Relaxed structures from a DFT study of Ni on Rh's site at the 1/2⟨110⟩ edge dislocation in Rh (Fm-3m)

They can include metastable forms and reference structures, such as a clean host or a free molecule. Learned potentials proposed many of the starting structures, and made any amorphous part.

The defect in the dipole's cell (NiRh743), relaxed in PBEsol with the first 506 atoms held:
744
Lattice="41.6992 0 0 0.0692 26.1953 2.3156 0 0 9.2623" pbc="T T T"
Rh 36.153 1.019 0.745
Rh 14 1.176 0.719
Rh 38.925 1.153 0.724
Rh 0.006 1.285 0.7
Rh 11.214 1.309 0.691
Rh 2.791 1.379 0.671
Rh 5.601 1.407 0.656
Rh 8.422 1.389 0.664
Rh 22.491 7.32 0.716
Rh 25.157 7.276 0.715
Rh 27.825 7.275 0.715
Rh 30.493 7.317 0.715
Rh 19.832 7.403 0.717
Rh 33.156 7.396 0.716
Rh 17.188 7.516 0.725
Rh 35.806 7.503 0.72
Rh 38.43 7.634 0.739
Rh 27.861 0.737 0.801
Rh 30.628 0.792 0.788
Rh 33.389 0.894 0.767
Rh 14.578 7.658 0.751
Rh 12.017 7.824 0.811
Rh 41.007 7.792 0.788
Rh 1.848 7.905 0.868
Rh 4.384 7.889 0.949
Rh 9.481 7.899 0.9
Rh 6.939 7.875 0.963
Rh 7.033 3.547 1.344
Rh 12.718 3.399 1.441
Rh 1.308 3.503 1.411
Rh 9.903 3.521 1.391
Rh 4.162 3.551 1.354
Rh 23.738 2.932 1.529
Rh 26.478 2.904 1.532
Rh 29.216 2.93 1.529
Rh 20.998 3.008 1.517
Rh 31.953 3.004 1.519
Rh 18.252 3.119 1.499
Rh 34.696 3.109 1.502
Rh 37.447 3.234 1.481
Rh 15.493 3.253 1.474
Rh 40.213 3.371 1.452
Rh 29.138 9.481 1.477
Rh 31.776 9.541 1.483
Rh 34.407 9.638 1.492
Rh 37.022 9.764 1.509
Rh 13.395 9.936 1.548
Rh 39.62 9.91 1.537
Rh 34.248 16.243 1.51
Rh 36.844 16.389 1.54
Rh 0.509 10.043 1.577
Rh 3.093 10.103 1.615
Rh 5.663 10.103 1.632
Rh 8.229 10.099 1.623
Rh 10.809 10.058 1.59
Rh 39.457 16.518 1.558
Rh 0.388 16.619 1.567
Rh 3.026 16.684 1.574
Rh 5.665 16.708 1.577
Rh 8.304 16.691 1.575
Rh 5.607 5.671 1.94
Rh 2.731 5.662 2.002
Rh 8.459 5.662 1.965
Rh 11.401 5.601 2.108
Rh 16.992 5.339 2.244
Rh 35.967 5.327 2.25
Rh 14.24 5.472 2.208
Rh 38.702 5.452 2.223
Rh 41.498 5.583 2.156
Rh 30.432 11.698 2.241
Rh 7.062 25.436 2.25
Rh 22.426 5.138 2.272
Rh 25.132 5.09 2.277
Rh 27.836 5.09 2.277
Rh 30.541 5.136 2.273
Rh 19.714 5.225 2.262
Rh 33.25 5.219 2.264
Rh 33.052 11.78 2.257
Rh 35.662 11.901 2.276
Rh 38.263 12.043 2.299
Rh 12.157 12.201 2.336
Rh 40.862 12.181 2.328
Rh 32.866 18.359 2.256
Rh 35.438 18.519 2.309
Rh 38.056 18.652 2.33
Rh 1.667 18.846 2.336
Rh 40.704 18.763 2.335
Rh 4.334 18.893 2.336
Rh 7.002 18.897 2.336
Rh 9.669 18.858 2.336
Rh 34.92 25 2.33
Rh 37.693 25.135 2.309
Rh 12.598 25.284 2.283
Rh 40.458 25.262 2.287
Rh 1.52 25.368 2.266
Rh 4.286 25.429 2.251
Rh 9.834 25.385 2.261
Rh 1.765 12.274 2.36
Rh 4.365 12.309 2.383
Rh 6.959 12.308 2.386
Rh 9.555 12.281 2.368
Rh 32.139 24.871 2.355
Rh 15.391 1.105 3.046
Rh 37.538 1.086 3.05
Rh 12.607 1.247 3.021
Rh 40.314 1.221 3.028
Rh 1.398 1.339 3
Rh 4.191 1.401 2.976
Rh 7.014 1.404 2.972
Rh 9.82 1.358 2.991
Rh 23.824 7.293 3.031
Rh 26.491 7.27 3.03
Rh 29.16 7.291 3.031
Rh 21.16 7.357 3.032
Rh 31.826 7.352 3.031
Rh 34.484 7.447 3.033
Rh 18.507 7.456 3.035
Rh 15.878 7.583 3.05
Rh 37.122 7.566 3.042
Rh 31.704 13.924 3.019
Rh 34.305 14.039 3.05
Rh 29.246 0.758 3.112
Rh 32.009 0.839 3.093
Rh 34.77 0.955 3.071
Rh 13.291 7.742 3.093
Rh 39.725 7.71 3.074
Rh 0.58 7.864 3.14
Rh 36.904 14.182 3.078
Rh 39.507 14.319 3.099
Rh 0.423 14.427 3.116
Rh 10.9 14.44 3.12
Rh 3.044 14.491 3.131
Rh 5.663 14.512 3.139
Rh 8.281 14.496 3.134
Rh 36.52 20.767 3.131
Rh 39.245 20.887 3.111
Rh 0.26 20.987 3.099
Rh 11.084 21.003 3.098
Rh 2.967 21.057 3.092
Rh 5.671 21.086 3.089
Rh 8.376 21.067 3.091
Rh 3.115 7.908 3.229
Rh 10.748 7.88 3.169
Rh 33.753 20.635 3.176
Rh 5.66 7.875 3.282
Rh 8.213 7.888 3.255
Rh 2.727 3.541 3.696
Rh 5.598 3.55 3.658
Rh 8.47 3.543 3.677
Rh 11.318 3.47 3.736
Rh 25.108 2.911 3.847
Rh 27.847 2.91 3.847
Rh 22.369 2.965 3.84
Rh 30.584 2.962 3.841
Rh 19.627 3.06 3.824
Rh 33.324 3.054 3.827
Rh 16.875 3.184 3.803
Rh 36.07 3.17 3.808
Rh 14.108 3.325 3.774
Rh 38.828 3.302 3.783
Rh 41.604 3.441 3.75
Rh 27.818 9.467 3.79
Rh 30.457 9.506 3.795
Rh 33.093 9.586 3.803
Rh 35.717 9.698 3.815
Rh 38.323 9.835 3.837
Rh 14.689 9.859 3.846
Rh 32.954 16.171 3.806
Rh 35.545 16.317 3.842
Rh 1.567 23.199 3.843
Rh 9.782 23.215 3.841
Rh 4.304 23.256 3.836
Rh 7.043 23.263 3.835
Rh 12.102 10.006 3.884
Rh 40.914 9.983 3.872
Rh 1.802 10.084 3.913
Rh 4.38 10.106 3.942
Rh 6.945 10.101 3.946
Rh 9.517 10.087 3.924
Rh 38.149 16.457 3.866
Rh 40.77 16.573 3.879
Rh 1.706 16.656 3.886
Rh 4.346 16.701 3.892
Rh 6.985 16.704 3.892
Rh 9.623 16.667 3.887
Rh 32.239 22.713 3.938
Rh 35.018 22.852 3.903
Rh 37.778 22.985 3.877
Rh 40.526 23.104 3.858
Rh 9.921 5.642 4.338
Rh 4.181 5.672 4.271
Rh 7.027 5.668 4.258
Rh 1.252 5.631 4.398
Rh 15.623 5.404 4.545
Rh 12.839 5.542 4.488
Rh 40.089 5.519 4.515
Rh 23.779 5.109 4.591
Rh 26.484 5.084 4.593
Rh 29.188 5.107 4.591
Rh 21.071 5.178 4.583
Rh 31.895 5.173 4.585
Rh 18.355 5.279 4.57
Rh 34.607 5.27 4.573
Rh 37.33 5.388 4.554
Rh 31.743 11.733 4.564
Rh 34.359 11.836 4.581
Rh 36.964 11.971 4.602
Rh 39.562 12.115 4.629
Rh 34.145 18.441 4.602
Rh 36.742 18.589 4.638
Rh 39.378 18.711 4.65
Rh 36.308 25.068 4.635
Rh 39.076 25.2 4.614
Rh 0.14 25.319 4.592
Rh 11.216 25.34 4.587
Rh 2.901 25.405 4.573
Rh 5.673 25.44 4.565
Rh 8.449 25.417 4.569
Rh 0.464 12.235 4.659
Rh 10.856 12.248 4.668
Rh 3.066 12.298 4.689
Rh 5.662 12.311 4.703
Rh 8.256 12.3 4.695
Rh 0.334 18.808 4.651
Rh 3 18.874 4.652
Rh 5.669 18.9 4.652
Rh 8.336 18.883 4.652
Rh 30.748 24.82 4.686
Rh 33.53 24.933 4.658
Rh 0.006 1.285 5.331
Rh 11.214 1.309 5.322
Rh 2.791 1.379 5.302
Rh 5.601 1.407 5.287
Rh 8.422 1.389 5.295
Rh 22.491 7.32 5.347
Rh 25.157 7.276 5.346
Rh 27.825 7.275 5.346
Rh 30.493 7.317 5.347
Rh 19.832 7.403 5.348
Rh 33.156 7.396 5.347
Rh 27.861 0.737 5.432
Rh 30.628 0.792 5.419
Rh 33.389 0.894 5.398
Rh 36.153 1.019 5.376
Rh 14 1.176 5.35
Rh 38.925 1.153 5.355
Rh 17.188 7.516 5.356
Rh 35.806 7.503 5.351
Rh 38.43 7.634 5.37
Rh 14.578 7.658 5.382
Rh 12.017 7.824 5.443
Rh 41.007 7.792 5.419
Rh 33.005 13.975 5.351
Rh 35.604 14.11 5.38
Rh 38.204 14.253 5.405
Rh 40.813 14.378 5.423
Rh 1.733 14.465 5.44
Rh 9.59 14.474 5.443
Rh 37.885 20.829 5.435
Rh 40.603 20.94 5.42
Rh 1.614 21.026 5.41
Rh 9.729 21.04 5.409
Rh 4.32 21.077 5.406
Rh 7.023 21.083 5.405
Rh 1.848 7.905 5.5
Rh 9.481 7.899 5.531
Rh 4.354 14.506 5.452
Rh 6.972 14.509 5.454
Rh 32.336 20.574 5.542
Rh 35.145 20.702 5.464
Rh 4.384 7.889 5.58
Rh 6.939 7.875 5.594
Rh 1.308 3.503 6.042
Rh 7.033 3.547 5.975
Rh 9.903 3.521 6.022
Rh 4.162 3.551 5.985
Rh 20.998 3.008 6.148
Rh 18.252 3.119 6.13
Rh 34.696 3.109 6.133
Rh 37.447 3.234 6.112
Rh 15.493 3.252 6.105
Rh 12.718 3.399 6.072
Rh 40.213 3.371 6.083
Rh 29.138 9.481 6.108
Rh 31.776 9.541 6.114
Rh 34.407 9.638 6.123
Rh 37.022 9.764 6.14
Rh 34.248 16.243 6.141
Rh 5.673 23.266 6.15
Rh 23.738 2.932 6.16
Rh 26.478 2.904 6.163
Rh 29.216 2.93 6.161
Rh 31.953 3.004 6.15
Rh 13.395 9.936 6.179
Rh 39.62 9.91 6.169
Rh 0.509 10.043 6.208
Rh 3.093 10.103 6.246
Rh 10.809 10.058 6.221
Rh 36.844 16.389 6.171
Rh 39.457 16.518 6.189
Rh 0.388 16.619 6.198
Rh 3.026 16.684 6.205
Rh 5.665 16.708 6.208
Rh 8.304 16.691 6.206
Rh 33.633 22.782 6.235
Rh 36.4 22.92 6.205
Rh 39.153 23.047 6.183
Rh 0.198 23.155 6.166
Rh 2.935 23.233 6.154
Rh 8.413 23.245 6.153
Rh 11.152 23.174 6.163
Rh 5.663 10.103 6.263
Rh 8.229 10.099 6.254
Rh 2.731 5.662 6.633
Rh 5.607 5.671 6.571
Rh 8.459 5.662 6.597
Rh 11.401 5.601 6.739
Rh 14.24 5.472 6.839
Rh 41.498 5.583 6.787
Rh 22.426 5.138 6.903
Rh 25.132 5.09 6.908
Rh 27.836 5.09 6.908
Rh 30.541 5.136 6.904
Rh 19.714 5.225 6.893
Rh 33.25 5.219 6.895
Rh 16.992 5.339 6.875
Rh 35.967 5.327 6.881
Rh 38.702 5.452 6.854
Rh 30.432 11.698 6.872
Rh 33.052 11.78 6.888
Rh 35.662 11.901 6.907
Rh 38.263 12.043 6.93
Rh 32.866 18.359 6.887
Rh 35.438 18.519 6.94
Rh 37.693 25.135 6.94
Rh 12.598 25.284 6.914
Rh 40.458 25.262 6.919
Rh 1.52 25.368 6.897
Rh 4.286 25.429 6.883
Rh 7.062 25.436 6.881
Rh 9.834 25.385 6.892
Rh 12.157 12.201 6.967
Rh 40.862 12.181 6.959
Rh 1.765 12.274 6.991
Rh 4.365 12.309 7.014
Rh 6.959 12.308 7.017
Rh 9.555 12.281 6.999
Rh 38.056 18.652 6.961
Rh 1.667 18.846 6.967
Rh 40.704 18.763 6.967
Rh 4.334 18.893 6.967
Rh 7.002 18.897 6.967
Rh 9.669 18.858 6.967
Rh 32.139 24.871 6.986
Rh 34.92 25 6.961
Rh 1.398 1.339 7.631
Rh 4.191 1.401 7.607
Rh 7.014 1.404 7.603
Rh 9.82 1.358 7.622
Rh 31.704 13.924 7.65
Rh 29.246 0.758 7.742
Rh 32.009 0.839 7.724
Rh 34.77 0.955 7.702
Rh 15.391 1.105 7.677
Rh 37.538 1.086 7.681
Rh 12.607 1.247 7.652
Rh 40.314 1.221 7.659
Rh 23.824 7.293 7.662
Rh 26.491 7.27 7.661
Rh 29.16 7.291 7.662
Rh 21.16 7.357 7.663
Rh 31.826 7.352 7.662
Rh 34.484 7.447 7.663
Rh 18.507 7.456 7.666
Rh 15.878 7.583 7.681
Rh 37.122 7.566 7.673
Rh 13.291 7.742 7.723
Rh 39.725 7.71 7.705
Rh 34.305 14.039 7.682
Rh 36.904 14.182 7.709
Rh 39.507 14.319 7.73
Rh 0.423 14.427 7.747
Rh 39.245 20.887 7.742
Rh 0.26 20.987 7.73
Rh 11.084 21.003 7.729
Rh 2.967 21.057 7.723
Rh 5.671 21.086 7.721
Rh 8.376 21.067 7.722
Rh 0.58 7.864 7.771
Rh 10.748 7.88 7.8
Rh 10.9 14.44 7.751
Rh 3.044 14.491 7.762
Rh 5.663 14.512 7.77
Rh 8.281 14.496 7.765
Rh 33.753 20.635 7.808
Rh 36.52 20.767 7.763
Rh 3.115 7.909 7.86
Rh 5.66 7.875 7.913
Rh 8.213 7.888 7.885
Rh 2.727 3.541 8.327
Rh 5.598 3.55 8.288
Rh 8.47 3.543 8.308
Rh 16.874 3.183 8.434
Rh 36.07 3.17 8.439
Rh 14.108 3.325 8.405
Rh 38.828 3.302 8.414
Rh 41.604 3.441 8.381
Rh 11.318 3.469 8.366
Rh 27.818 9.467 8.421
Rh 30.457 9.506 8.426
Rh 33.093 9.586 8.434
Rh 35.717 9.698 8.446
Rh 32.954 16.171 8.437
Rh 25.108 2.911 8.478
Rh 27.847 2.91 8.478
Rh 22.369 2.965 8.471
Rh 30.584 2.962 8.472
Rh 19.627 3.06 8.455
Rh 33.324 3.054 8.457
Rh 38.323 9.835 8.468
Rh 14.689 9.859 8.477
Rh 12.102 10.006 8.515
Rh 40.914 9.983 8.503
Rh 1.802 10.084 8.544
Rh 35.545 16.317 8.473
Rh 38.149 16.457 8.497
Rh 40.77 16.573 8.51
Rh 1.706 16.656 8.517
Rh 4.346 16.701 8.523
Rh 6.985 16.704 8.523
Rh 9.623 16.667 8.518
Rh 35.018 22.852 8.534
Rh 37.778 22.985 8.508
Rh 40.526 23.104 8.489
Rh 1.567 23.199 8.474
Rh 9.782 23.215 8.472
Rh 4.304 23.256 8.467
Rh 7.043 23.263 8.466
Rh 4.38 10.106 8.573
Rh 6.945 10.101 8.577
Rh 9.517 10.087 8.555
Rh 32.239 22.713 8.569
Rh 4.181 5.672 8.902
Rh 7.027 5.668 8.889
Rh 1.251 5.631 9.029
Rh 9.921 5.642 8.969
Rh 12.839 5.542 9.119
Rh 40.089 5.519 9.145
Rh 23.779 5.109 9.221
Rh 26.484 5.084 9.224
Rh 29.188 5.107 9.222
Rh 21.071 5.178 9.214
Rh 31.895 5.173 9.216
Rh 18.355 5.279 9.201
Rh 34.607 5.27 9.204
Rh 15.623 5.404 9.176
Rh 37.33 5.388 9.185
Rh 31.743 11.733 9.195
Rh 34.359 11.836 9.212
Rh 36.964 11.971 9.233
Rh 34.145 18.441 9.233
Rh 39.076 25.2 9.245
Rh 0.14 25.319 9.223
Rh 11.216 25.34 9.218
Rh 2.901 25.405 9.204
Rh 5.673 25.44 9.196
Rh 8.449 25.417 9.2
Rh 39.562 12.115 9.259
Rh 0.464 12.235 9.29
Rh 10.856 12.248 9.299
Rh 3.066 12.298 9.32
Rh 5.662 12.311 9.334
Rh 8.256 12.3 9.326
Rh 36.742 18.589 9.269
Rh 39.378 18.711 9.28
Rh 0.334 18.808 9.282
Rh 3 18.874 9.282
Rh 5.669 18.9 9.283
Rh 8.336 18.883 9.282
Rh 30.748 24.82 9.317
Rh 33.53 24.933 9.288
Rh 36.308 25.068 9.266
Rh 33.005 13.975 9.982
Rh 35.604 14.11 10.011
Rh 38.204 14.253 10.035
Rh 1.614 21.026 10.041
Rh 9.729 21.04 10.04
Rh 4.32 21.078 10.036
Rh 7.023 21.083 10.036
Rh 40.813 14.378 10.054
Rh 1.733 14.465 10.071
Rh 4.354 14.506 10.083
Rh 6.972 14.509 10.085
Rh 9.59 14.474 10.074
Rh 35.145 20.702 10.095
Rh 37.885 20.829 10.066
Rh 40.603 20.94 10.051
Rh 32.336 20.574 10.173
Rh 36.4 22.92 10.836
Rh 39.153 23.047 10.813
Rh 0.198 23.155 10.796
Rh 2.935 23.233 10.785
Rh 8.413 23.245 10.784
Rh 11.152 23.174 10.794
Rh 5.673 23.266 10.781
Rh 33.633 22.782 10.866
Rh 16.782 1.032 0.742
Rh 25.083 0.737 0.801
Rh 22.314 0.793 0.789
Rh 19.551 0.898 0.766
Rh 23.929 16.084 1.423
Rh 29.073 16.068 1.431
Rh 21.224 9.547 1.483
Rh 23.86 9.485 1.476
Rh 26.498 9.464 1.473
Rh 18.597 9.649 1.495
Rh 15.987 9.782 1.515
Rh 21.354 16.131 1.456
Rh 31.658 16.117 1.468
Rh 18.775 16.25 1.507
Rh 16.183 16.406 1.54
Rh 13.57 16.536 1.558
Rh 10.942 16.634 1.567
Rh 22.664 18.29 2.115
Rh 25.215 18.303 2.079
Rh 27.78 18.286 2.092
Rh 22.575 11.705 2.238
Rh 25.193 11.667 2.227
Rh 27.811 11.664 2.228
Rh 30.323 18.262 2.169
Rh 19.958 11.787 2.257
Rh 17.351 11.915 2.278
Rh 14.754 12.065 2.305
Rh 20.148 18.343 2.26
Rh 17.596 18.531 2.313
Rh 14.98 18.67 2.332
Rh 12.333 18.78 2.335
Rh 18.155 25.003 2.327
Rh 15.371 25.152 2.306
Rh 23.722 24.785 2.386
Rh 26.542 24.765 2.396
Rh 29.354 24.785 2.383
Rh 20.935 24.87 2.358
Rh 21.311 13.936 3.013
Rh 23.91 13.879 2.985
Rh 26.504 13.863 2.976
Rh 29.1 13.87 2.989
Rh 18.712 14.047 3.05
Rh 26.473 0.731 3.118
Rh 20.933 0.84 3.095
Rh 23.698 0.758 3.113
Rh 18.167 0.964 3.07
Rh 16.117 14.2 3.08
Rh 13.514 14.339 3.102
Rh 16.532 20.782 3.134
Rh 13.801 20.906 3.111
Rh 19.313 20.637 3.184
Rh 22.211 20.532 3.333
Rh 30.874 20.53 3.303
Rh 25.119 20.507 3.418
Rh 27.958 20.499 3.414
Rh 25.221 16.075 3.731
Rh 27.788 16.067 3.734
Rh 22.541 9.512 3.795
Rh 25.179 9.47 3.789
Rh 19.909 9.594 3.804
Rh 17.289 9.712 3.82
Rh 22.649 16.094 3.754
Rh 30.366 16.081 3.763
Rh 20.067 16.173 3.806
Rh 17.48 16.33 3.843
Rh 14.879 16.475 3.867
Rh 12.257 16.589 3.879
Rh 20.831 22.711 3.944
Rh 18.044 22.859 3.904
Rh 15.278 23.003 3.876
Rh 12.525 23.124 3.856
Rh 23.668 22.629 4.001
Rh 26.542 22.623 4.025
Rh 29.41 22.626 3.993
Rh 23.948 18.287 4.413
Rh 26.506 18.3 4.388
Rh 29.057 18.265 4.441
Rh 23.885 11.681 4.546
Rh 26.502 11.66 4.542
Rh 29.121 11.676 4.55
Rh 21.422 18.294 4.519
Rh 31.593 18.294 4.531
Rh 21.266 11.745 4.56
Rh 18.652 11.846 4.582
Rh 16.052 11.989 4.607
Rh 13.456 12.139 4.636
Rh 18.89 18.448 4.608
Rh 16.293 18.604 4.641
Rh 13.658 18.729 4.649
Rh 16.76 25.081 4.632
Rh 13.983 25.221 4.61
Rh 11.002 18.823 4.651
Rh 22.327 24.817 4.692
Rh 25.128 24.769 4.709
Rh 27.952 24.768 4.708
Rh 19.542 24.937 4.658
Rh 22.612 13.898 5.314
Rh 25.208 13.867 5.293
Rh 27.801 13.863 5.296
Rh 30.402 13.89 5.318
Rh 25.084 0.738 5.433
Rh 22.315 0.793 5.42
Rh 19.551 0.899 5.398
Rh 16.781 1.033 5.374
Rh 20.01 13.982 5.35
Rh 17.415 14.126 5.381
Rh 14.818 14.274 5.407
Rh 12.208 14.395 5.427
Rh 15.163 20.847 5.437
Rh 12.442 20.958 5.42
Rh 17.91 20.714 5.471
Rh 20.736 20.575 5.559
Rh 23.684 20.508 5.71
Rh 26.534 20.501 5.74
Rh 29.399 20.505 5.692
Rh 26.504 16.073 6.046
Rh 21.224 9.548 6.114
Rh 23.86 9.486 6.107
Rh 26.498 9.465 6.105
Rh 18.597 9.65 6.127
Rh 15.987 9.783 6.147
Rh 21.359 16.122 6.097
Rh 23.939 16.075 6.056
Rh 29.074 16.068 6.062
Rh 31.659 16.116 6.1
Rh 18.779 16.255 6.145
Rh 16.185 16.407 6.174
Rh 13.571 16.537 6.19
Rh 10.942 16.634 6.199
Rh 19.433 22.784 6.239
Rh 16.659 22.934 6.205
Rh 13.899 23.067 6.181
Rh 22.242 22.645 6.292
Rh 25.106 22.624 6.337
Rh 27.975 22.62 6.332
Rh 30.833 22.656 6.278
Rh 25.225 18.301 6.707
Rh 27.784 18.287 6.722
Rh 22.692 18.263 6.772
Rh 30.325 18.263 6.801
Rh 22.575 11.706 6.869
Rh 25.191 11.671 6.859
Rh 27.81 11.665 6.86
Rh 19.959 11.786 6.887
Rh 17.353 11.921 6.911
Rh 14.755 12.066 6.936
Rh 20.183 18.363 6.912
Rh 17.608 18.533 6.942
Rh 15.37 25.153 6.937
Rh 14.984 18.67 6.962
Rh 12.335 18.78 6.967
Rh 23.722 24.785 7.017
Rh 26.541 24.765 7.027
Rh 29.354 24.785 7.014
Rh 20.934 24.87 6.99
Rh 18.15 25.009 6.962
Rh 21.31 13.933 7.648
Rh 23.907 13.885 7.62
Rh 26.502 13.867 7.609
Rh 29.1 13.871 7.621
Rh 26.472 0.73 7.749
Rh 20.933 0.841 7.725
Rh 23.697 0.758 7.744
Rh 18.169 0.962 7.701
Rh 18.713 14.05 7.682
Rh 16.117 14.202 7.711
Rh 13.515 14.339 7.733
Rh 13.802 20.905 7.742
Rh 19.31 20.637 7.818
Rh 16.533 20.782 7.765
Rh 30.874 20.531 7.935
Rh 22.204 20.499 7.971
Rh 27.955 20.499 8.046
Rh 25.11 20.503 8.05
Rh 22.541 9.512 8.426
Rh 25.179 9.47 8.42
Rh 19.909 9.593 8.435
Rh 22.637 16.107 8.391
Rh 25.214 16.085 8.364
Rh 27.785 16.07 8.366
Rh 30.364 16.082 8.395
Rh 20.073 16.176 8.439
Rh 17.289 9.713 8.45
Rh 17.487 16.336 8.474
Rh 14.881 16.476 8.498
Rh 12.259 16.59 8.511
Rh 18.045 22.859 8.537
Rh 15.278 23.002 8.508
Rh 12.525 23.124 8.487
Rh 23.664 22.626 8.632
Rh 29.41 22.625 8.624
Rh 20.835 22.702 8.575
Rh 26.539 22.622 8.656
Rh 26.489 18.302 9.022
Ni 21.424 18.28 9.147
Rh 23.908 18.3 9.055
Rh 29.048 18.266 9.071
Rh 21.266 11.742 9.194
Rh 23.884 11.682 9.178
Rh 26.502 11.662 9.173
Rh 29.121 11.676 9.18
Rh 18.652 11.846 9.214
Rh 16.051 11.988 9.238
Rh 31.591 18.294 9.162
Rh 18.932 18.448 9.236
Rh 13.983 25.221 9.241
Rh 13.456 12.138 9.267
Rh 16.311 18.605 9.271
Rh 13.668 18.729 9.281
Rh 11.004 18.823 9.282
Rh 22.326 24.819 9.32
Rh 25.127 24.768 9.34
Rh 27.952 24.767 9.338
Rh 19.544 24.934 9.289
Rh 16.758 25.081 9.265
Rh 22.61 13.9 9.945
Rh 25.206 13.87 9.925
Rh 27.8 13.864 9.927
Rh 30.401 13.891 9.949
Rh 20.011 13.983 9.979
Rh 17.414 14.124 10.012
Rh 14.817 14.273 10.038
Rh 12.443 20.957 10.05
Rh 12.208 14.395 10.058
Rh 17.917 20.709 10.101
Rh 15.166 20.846 10.067
Rh 20.74 20.531 10.174
Rh 23.684 20.515 10.342
Rh 29.399 20.505 10.323
Rh 26.534 20.501 10.372
Rh 26.5 16.074 10.676
Rh 16.66 22.932 10.836
Rh 13.9 23.066 10.812
Rh 22.236 22.65 10.915
Rh 30.833 22.656 10.909
Rh 19.446 22.771 10.867
Rh 25.108 22.626 10.968
Rh 27.975 22.62 10.962
